Computed properties of Sc3NiGa2Al3 (P-62m)

The starting structure is a guess, made by putting other elements into another crystal's structure, and relaxing or resizing it with learned potentials.

How was it computed?
We optimised the atoms and lattice with plane-wave r2SCAN in our DFT code, keeping the symmetry. For comparison we relaxed it with PBEsol (our DFT code) and the machine-learned potential PET-OMat-S.

Computing times, on virtual CPUs of a shared AMD EPYC server
Method | k-points | One run
r2SCAN (our DFT code) | 6×6×9 | 52 s on 1 CPU
PBEsol (our DFT code) | 6×6×9 | 36 s on 1 CPU
SCAN (VASP) | 6×6×9 | not given
HSE06 (our DFT code) | 6×6×9 | 76 s on 6 CPUs
HSE12s+SOC (our DFT code) | 6×6×9 | 3.8 min on 16 CPUs
PET-OMat-S | n/a | under 1 s on 1 CPU
PBEsol+DMFT (w2dynamics) | 8×6×6 | not given
One run is the wall time to compute the 9-atom cell from scratch, at fixed geometry with those k-points, plus any analysis of its bands, orbitals and charges, which differs between methods. DMFT's k-points and times are for primitive cells, which can have fewer atoms, and one run covers its bands and all the iterations of its loop.

The properties listed below are for a state with no moment on Ni. The resistivity is only the part that phonons cause in a perfect, ordered crystal, by the Boltzmann equation with harmonic phonons and no thermal expansion. In tests, half of 74 compounds measured 1.1 to 2 times r2SCAN's value, or 1.2 to 2.1 times PBEsol's, in part from their defects. A quarter measured more, carbides often several times as much, and a few about a third less than was computed. The mean over directions is the inverse of the mean conductivity, and is near a polycrystal's value.

Where are the atoms?
The crystal is hexagonal (P-62m). Its primitive cell in extended XYZ format, in Å:
9
Lattice="6.6183 0 0 -3.3091 5.7316 0 0 0 4.0323" pbc="T T T"
Al 5.064 0 2.016
Al 0.777 1.346 2.016
Al -2.532 4.386 2.016
Sc 2.72 0 0
Sc 1.949 3.376 0
Sc -1.36 2.356 0
Ni 0 0 0
Ga 0 3.821 2.016
Ga 3.309 1.911 2.016

What does the calculation predict?
Method | Formation energy (eV/atom) | Volume per atom (Å³) | Resistivity from phonons at 300 K (mean over directions), in μΩ cm | Bulk modulus (GPa)
r2SCAN | −0.754 | 17.00 | 30.3 | n/a
PBEsol | −0.714 | 16.71 | 29.4 | 104
PET-OMat-S | −0.671 | 17.29 | n/a | 93

It has no band gap in r2SCAN. It has none in HSE06 or HSE12s+SOC either. Dynamical mean-field theory (PBEsol+DMFT in w2dynamics; U = 8.5 eV and J = 0.93 eV on Ni d) describes the paramagnet at 600 K. Such results depend on U and J. The paramagnet is a Fermi liquid. It has a mass enhancement of 1.0 and no large unscreened d moment.

What is known of its stability?
At 0 K, r2SCAN finds no imaginary vibration in a supercell of 108 atoms.